Relaxed structures: P6/mmm NbAu2(11-20) on P-3m1 MgO2H2(0001)

2 cells of NbAu2(11-20) on 5 of MgO2H2(0001), with [0001] along [1-100]; the film is strained by −1.2% and −3.2% in the plane and +2.1% along its normal. The learned potential PET-MAD placed the film on the substrate, for up to three pairs of terminations. DFT then relaxed up to 6 Å on each side of the interface, with the rest of the substrate held and the rest of the film rigid, and the same atoms of each slab alone.

The interface (20 Au, 40 H, 20 Mg, 10 Nb and 40 O atoms), relaxed in r2SCAN+rVV10:
130
Lattice="0 5.4035 0 -7.7993 -2.7018 0 0 0 43.2" pbc="T T F"
H -6.228 -1.811 6.741
H -7.788 0.891 6.741
H -4.668 0.891 6.741
H -1.549 0.891 6.741
H -3.109 3.593 6.741
O -6.234 -1.805 7.696
O -7.794 0.896 7.696
O -4.675 0.896 7.696
O -1.555 0.896 7.696
O -3.115 3.598 7.696
Mg -6.235 -0.004 8.72
Mg -3.115 -0.004 8.72
Mg -7.795 2.698 8.72
Mg -4.675 2.698 8.72
Mg -1.555 2.698 8.72
O -7.793 -0.906 9.766
O -4.673 -0.906 9.766
O -6.233 1.796 9.766
O -3.113 1.796 9.766
O -1.553 4.498 9.766
H -7.797 -0.904 10.725
H -4.678 -0.904 10.725
H -6.237 1.798 10.725
H -3.118 1.798 10.725
H -1.558 4.5 10.725
H -6.239 -1.801 11.346
H -4.68 0.901 11.346
H -1.56 0.901 11.346
H -3.12 3.602 11.346
H 0 3.602 11.346
O -6.239 -1.801 12.311
O -4.68 0.901 12.311
O -1.56 0.901 12.311
O -3.12 3.602 12.311
O 0 3.602 12.311
Mg -6.239 0 13.349
Mg -3.12 0 13.349
Mg 0 0 13.349
Mg -4.68 2.702 13.349
Mg -1.56 2.702 13.349
O -4.68 -0.901 14.386
O -6.239 1.801 14.386
O -3.12 1.801 14.386
O 0 1.801 14.386
O -1.56 4.503 14.386
H -4.68 -0.901 15.351
H -6.239 1.801 15.351
H -3.12 1.801 15.351
H 0 1.801 15.351
H -1.56 4.503 15.351
H -6.239 -1.801 15.92
H -4.68 0.901 15.92
H -1.56 0.901 15.92
H -3.12 3.602 15.92
H 0 3.602 15.92
O -6.239 -1.801 16.884
O -4.68 0.901 16.884
O -1.56 0.901 16.884
O -3.12 3.602 16.884
O 0 3.602 16.884
Mg -6.239 0 17.922
Mg -3.12 0 17.922
Mg 0 0 17.922
Mg -4.68 2.702 17.922
Mg -1.56 2.702 17.922
O -4.68 -0.901 18.96
O -6.239 1.801 18.96
O -3.12 1.801 18.96
O 0 1.801 18.96
O -1.56 4.503 18.96
H -4.784 -0.92 19.916
H -3.061 1.771 19.919
H -6.117 1.865 19.912
H -0.07 1.934 19.909
H -1.6 4.413 19.916
H -3.252 3.639 20.418
H -4.627 0.858 20.497
H -1.325 0.767 20.614
H -7.615 0.918 20.648
H -6.487 -1.736 20.671
O -3.147 3.63 21.373
O -4.655 0.904 21.455
O -6.298 -1.789 21.612
O -7.763 0.827 21.594
O -1.455 0.882 21.561
Mg -1.678 2.729 22.369
Mg -3.086 -0.013 22.535
Mg -4.662 2.69 22.541
Mg -6.122 0.004 22.619
Mg -7.767 2.653 22.704
O -4.592 -0.93 23.518
O -3.067 1.789 23.468
O -1.519 4.382 23.532
O -6.19 1.778 23.583
O -7.648 -0.862 24.217
H -0.258 2.73 24.241
H -3.068 1.841 24.434
H -4.542 -0.946 24.485
H -6.018 1.793 24.54
H -1.711 4.394 24.485
Nb -7.568 -1.006 26.321
Au -2.297 0.329 26.615
Au -5.037 0.371 26.623
Au -2.299 3.036 26.615
Au -5.053 3.065 26.613
Nb -7.572 1.692 26.976
Nb -3.686 -1.02 28.997
Nb -3.65 1.7 28.998
Au -6.239 0.314 29.073
Au -1.099 0.361 29.072
Au -6.24 3.025 29.078
Au -1.097 3.053 29.074
Nb -7.566 -1.017 31.433
Au -4.988 0.338 31.432
Au -2.345 0.339 31.433
Nb -7.566 1.685 31.433
Au -4.988 3.039 31.432
Au -2.345 3.041 31.433
Au -6.228 0.332 33.782
Au -1.106 0.329 33.784
Au -6.228 3.034 33.782
Au -1.106 3.03 33.784
Nb -3.667 -1.022 33.872
Nb -3.667 1.68 33.872
Nb -7.565 -1.022 35.942
Nb -7.565 1.68 35.942
Au -5.056 0.334 36.308
Au -2.271 0.332 36.315
Au -5.056 3.036 36.308
Au -2.271 3.034 36.315

The strained slab of P6/mmm NbAu2(11-20) alone (20 Au and 10 Nb atoms), relaxed in r2SCAN+rVV10:
30
Lattice="0 5.4035 0 -7.7993 -2.7018 0 0 0 23.04" pbc="T T F"
Au -4.567 0.373 6.644
Au -1.801 0.35 6.641
Au -4.567 3.075 6.644
Au -1.801 3.052 6.641
Nb -7.085 -0.989 6.99
Nb -7.084 1.713 6.99
Nb -3.186 -0.987 9.047
Nb -3.186 1.715 9.047
Au -5.747 0.338 9.165
Au -0.625 0.387 9.164
Au -5.747 3.039 9.165
Au -0.625 3.089 9.164
Nb -7.084 -0.986 11.522
Au -4.507 0.369 11.521
Au -1.863 0.37 11.522
Nb -7.084 1.716 11.522
Au -4.507 3.071 11.521
Au -1.863 3.072 11.522
Au -5.746 0.363 13.871
Au -0.624 0.36 13.873
Au -5.746 3.065 13.871
Au -0.624 3.061 13.873
Nb -3.186 -0.991 13.961
Nb -3.186 1.711 13.961
Nb -7.083 -0.99 16.031
Nb -7.083 1.712 16.031
Au -4.575 0.365 16.397
Au -1.789 0.364 16.404
Au -4.575 3.067 16.397
Au -1.789 3.065 16.404
